Relaxed surfaces of CdSiGa2As4 (I-42m)

Miller indices refer to the conventional cell with roughly a = 5.8 Å, c = 11.1 Å. A slab's termination, or an adsorbate's site, needn't be the most stable one. Unless it was free, the lattice is the bulk crystal's, which may come from another functional.

A (110) slab (12 As, 3 Cd, 6 Ga and 3 Si atoms), relaxed in r2SCAN+rVV10 with the first 8 atoms held:
24
Lattice="6.9019 0 0 -2.0962 6.5758 0 0 0 24.712" pbc="T T F"
Cd 0 0 11.262
As 0.151 2.599 11.262
Si 2.403 3.288 11.262
As 2.375 5.643 11.262
As 3.542 2.455 13.147
Ga 3.451 0 13.299
Ga -1.048 3.288 13.299
As -0.957 5.743 13.45
As -0.228 2.44 7.005
As 2.412 6.052 7.005
Cd 2.087 3.519 7.552
Si 6.548 0.259 7.674
As -0.94 5.731 9.014
Ga -1.034 3.258 9.189
Ga 1.387 6.572 9.189
As 3.556 2.445 9.397
As 0.037 2.365 15.302
As 2.564 5.822 15.302
Si 0 0 15.368
Cd 2.535 3.191 15.51
Ga 3.215 0.335 16.923
Ga 5.463 3.411 16.923
As -1.111 5.856 17.393
As 3.491 2.492 17.923

A (102) slab (24 As, 6 Cd, 12 Ga and 6 Si atoms), relaxed in r2SCAN+rVV10:
48
Lattice="5.7592 0 0 0 16.0274 0 0 0 24.5669" pbc="T T F"
As 1.693 7.901 6.821
As 1.15 3.993 6.926
As 1.429 11.669 7.206
As 1.235 15.621 7.168
Cd 2.518 1.863 7.578
Ga 2.531 5.772 7.714
Si 2.584 9.75 7.806
Ga 2.582 13.744 7.862
Cd 0.15 7.739 9.03
Ga 0.175 3.705 9.145
Si 0.102 15.769 9.206
As 4.509 1.679 9.285
As 4.353 5.64 9.347
As 4.309 9.796 9.332
Ga 0.044 11.743 9.277
As 4.518 13.811 9.273
As 1.65 3.734 11.155
As 1.388 15.81 11.208
Ga 2.999 1.66 11.257
Si 2.987 5.682 11.284
As 1.613 7.607 11.256
As 1.414 11.58 11.326
Ga 2.948 9.659 11.409
Cd 2.934 13.713 11.373
Cd 0.054 3.591 13.194
As 4.294 5.725 13.24
Ga 0.069 7.646 13.158
As 4.492 9.698 13.311
Si 0.107 11.623 13.282
Ga 0.12 15.644 13.31
As 4.268 1.494 13.359
As 4.53 13.57 13.412
As 1.429 7.508 15.235
As 1.474 11.665 15.22
As 1.639 3.494 15.294
Ga 2.924 5.562 15.29
As 1.629 15.626 15.281
Si 2.982 1.535 15.361
Ga 3.054 13.6 15.422
Cd 3.03 9.566 15.537
Ga 5.461 3.561 16.705
Si 5.464 7.554 16.761
Ga 5.41 11.532 16.853
Cd 5.398 15.442 16.988
As 4.115 1.684 17.399
As 4.309 5.636 17.361
As 4.03 13.312 17.641
As 4.573 9.403 17.746

A (001) slab (12 As, 3 Cd, 6 Ga and 3 Si atoms), relaxed in r2SCAN+rVV10:
24
Lattice="5.7592 0 0 0 5.7592 0 0 0 31.0972" pbc="T T F"
As 4.327 1.086 8.417
Ga 0 2.88 8.403
As 1.432 4.673 8.417
Cd 2.88 2.88 9.862
Si 0 0 9.996
As 1.348 1.352 11.383
As 4.411 4.408 11.383
Ga 2.88 0 12.759
Ga 0 2.88 12.763
As 4.215 1.543 14.137
As 1.544 4.216 14.137
Cd 0 0 15.549
Si 2.88 2.88 15.549
As 1.544 1.543 16.96
As 4.215 4.216 16.96
Ga 2.88 0 18.339
Ga 0 2.88 18.334
As 4.411 1.352 19.715
As 1.348 4.408 19.715
Si 0 0 21.101
Cd 2.88 2.88 21.235
As 1.432 1.086 22.68
Ga 0 2.88 22.695
As 4.327 4.673 22.68

A (103) slab (32 As, 8 Cd, 16 Ga and 8 Si atoms), relaxed in r2SCAN+rVV10 with the first 22 atoms held:
64
Lattice="10.6757 0 0 3.1068 11.0914 0 0 0 26.8672" pbc="T T F"
As 4.246 0.417 11.525
As 5.799 5.963 11.525
Cd 7.371 3.916 11.873
Cd 8.924 9.462 11.873
As 9.776 4.849 12.221
As 11.33 10.394 12.221
Ga 11.155 2.856 12.653
Ga 12.709 8.402 12.653
As 2.808 3.588 12.97
As 4.361 9.134 12.97
Si 4.264 1.796 13.434
Si 5.817 7.342 13.434
As 6.439 2.571 13.897
As 7.992 8.117 13.897
Ga 8.048 0.736 14.214
Ga 9.602 6.282 14.214
As 10.262 1.722 14.647
As 11.815 7.268 14.647
Cd 2.71 5.222 14.995
Cd 4.264 10.767 14.995
As 3.563 0.608 15.342
As 5.116 6.154 15.342
As 5.089 0.207 7.544
As 6.06 5.156 7.841
Si 2.859 0.079 8.073
As 10.458 4.694 8.201
As 11.917 10.448 8.185
Ga 9.661 9.605 8.519
Cd 1.446 2.554 8.593
Ga 8.122 4.021 8.563
As 4.12 3.857 8.899
Cd 2.73 8.553 9.044
As 5.3 9.139 9.031
Ga 6.586 7.002 9.452
Ga 5.104 1.711 9.561
As 8.942 7.711 9.82
As 7.465 2.187 9.945
Si 10.497 5.923 10.225
Si 8.958 0.425 10.278
As 0.439 1.293 10.746
As 1.986 6.76 10.746
Ga 3.638 4.925 11.054
Ga 5.116 10.532 11.119
Ga 8.109 9.708 15.747
Ga 6.414 4.148 15.799
As 8.754 4.891 16.124
As 10.425 10.457 16.145
Si 10.102 3.013 16.623
Si 11.879 8.614 16.609
As 1.639 3.781 16.939
As 3.438 9.308 17.033
Ga 3.443 2.175 17.287
Ga 5.051 7.441 17.42
Cd 9.184 6.789 17.849
As 7.243 8.606 17.845
As 5.435 3.454 17.93
Cd 6.947 0.994 18.261
Ga 2.23 5.668 18.288
Ga 0.468 0.218 18.367
As 9.463 1.969 18.644
As 11.469 7.591 18.703
Si 7.588 10.727 18.777
As 4.551 5.565 19.024
As 2.64 0.904 19.307
